Relaxed surfaces of LiTaO3 (R3c)

Miller indices refer to the conventional cell with roughly a = 5.2 Å, c = 13.8 Å. A slab's termination, or an adsorbate's site, needn't be the most stable one. Unless it was free, the lattice is the bulk crystal's, which may come from another functional.

A (01-12) slab (6 Li, 18 O and 6 Ta atoms), relaxed in r2SCAN with the first 10 atoms held:
30
Lattice="5.1366 0 0 0 5.4737 0 0 0 25.0892" pbc="T T F"
O 1.004 2.156 11.189
O 1.565 4.893 11.189
Ta 0 0.643 11.783
Ta 2.568 3.38 11.783
O 3.492 1.555 12.121
O 4.213 4.292 12.121
O 0.64 0.613 13.583
O 1.928 3.35 13.583
Li 2.568 1.191 13.9
Li 0 3.927 13.9
O 3.964 1.702 7.299
O 3.741 4.439 7.299
Ta 5.018 0.272 8.028
Ta 2.687 3.009 8.028
O 1.431 1.452 8.12
O 1.137 4.189 8.12
O 4.453 0.259 9.782
O 3.252 2.996 9.782
Li 2.527 0.866 10.23
Li 0.041 3.603 10.23
O 4.128 2.492 14.93
O 3.577 5.229 14.93
Ta 5.12 0.998 15.623
Ta 2.585 3.734 15.623
O 1.659 1.904 15.899
O 0.909 4.641 15.899
O 4.514 0.89 17.347
O 3.191 3.627 17.347
Li 2.868 1.742 17.501
Li 4.837 4.479 17.501

A (01-15) slab (10 Li, 30 O and 10 Ta atoms), relaxed in r2SCAN with the first 18 atoms held:
50
Lattice="5.1366 0 0 2.5683 8.7255 0 0 0 26.3715" pbc="T T F"
Li 2.568 8.165 11.247
Ta 2.568 4.798 11.445
O 6.701 6.42 11.556
O 0.64 1.527 11.885
O 4.213 5.477 12.141
Li 2.568 1.913 12.419
Ta 5.137 7.271 12.618
O 3.572 0.167 12.729
O 1.928 4 13.058
O 3.492 7.95 13.314
Li 5.137 4.386 13.592
Ta 5.137 1.018 13.791
O 4.133 2.64 13.902
O 5.777 6.473 14.23
O 1.644 1.697 14.487
Li 2.568 6.858 14.765
Ta 2.568 3.491 14.963
O 3.572 5.113 15.074
O 2.76 5.213 6.833
Li 0.44 1.155 7.783
O 3.731 8.028 7.79
Li 3.229 3.702 7.98
Ta 2.685 6.45 8.095
O 4.591 2.595 8.402
O 6.02 6.893 8.443
O 1.717 1.496 9.182
Ta 5.153 8.585 9.232
O 3.305 5.429 9.531
O 4.279 0.408 9.799
Li 5.173 5.654 10.141
Ta 5.14 2.417 10.19
O 6.161 4.026 10.359
O 4.424 7.765 10.698
O 3.548 3.07 11.006
Li 2.609 0.144 15.286
O 4.524 0.235 15.387
O 6.083 4.136 15.668
Ta 5.101 5.899 16.251
O 4.16 7.597 16.353
O 3.267 2.663 16.595
O 6.756 6.672 16.798
Li 5.111 3.176 17.097
Ta 2.618 8.142 17.568
O 4.627 4.975 17.722
O 0.842 1.381 17.751
Ta 2.602 1.867 18.184
O 3.629 0.328 18.403
O 3.19 7.241 18.961
Li 3.341 5.184 19.092
O 2.738 3.197 19.356

A (02-21) slab (10 Li, 30 O and 10 Ta atoms), relaxed in r2SCAN with the first 20 atoms held:
50
Lattice="5.1366 0 0 -2.5683 9.3201 0 0 0 25.4591" pbc="T T F"
O 3.572 0.428 10.747
O 1.644 2.758 10.744
Ta 0 1.787 10.8
O 3.209 4.988 11.362
Li 0 5.645 11.421
O 0.924 0.251 11.842
O 1.565 7.241 11.844
Ta 0 8.601 11.898
O -0.64 2.481 12.46
Li 2.568 3.138 12.519
O 1.004 4.734 12.942
O -0.924 7.064 12.94
Ta 2.568 6.094 12.996
Li 0 0.631 13.617
O 0.64 9.294 13.558
O 1.565 2.227 14.04
O 3.492 4.557 14.038
Ta 0 3.587 14.094
O 1.928 6.788 14.656
Li 0 7.444 14.715
O -0.24 1.014 6.595
O -0.869 7.856 7.232
Li 0.134 2.681 7.628
Ta -2.296 9.017 7.673
O 1.85 3.217 8.197
O 1.501 7.887 8.337
O -1.383 5.366 8.429
Ta -0.096 6.732 8.693
O 0.771 0.637 9.201
Li 2.522 1.536 9.322
Ta 2.594 4.221 9.529
O 1.093 5.508 9.548
O 4.15 2.829 9.555
O -0.758 7.519 10.2
Li 2.532 8.201 10.53
O 4.227 2.163 15.2
O -1.525 9.042 15.189
Ta 2.543 1.141 15.307
Li 2.624 5.209 15.627
O 0.814 4.352 15.711
O -1.102 6.48 16.289
O 0.944 8.969 16.359
Ta 2.615 8.032 16.511
O 1.926 1.824 16.871
Ta 0.206 5.438 17.135
Li 0.183 2.528 17.152
O 1.708 6.444 17.534
Li 2.36 0.29 17.944
O -1.818 8.742 17.982
O -0.342 4.146 18.229
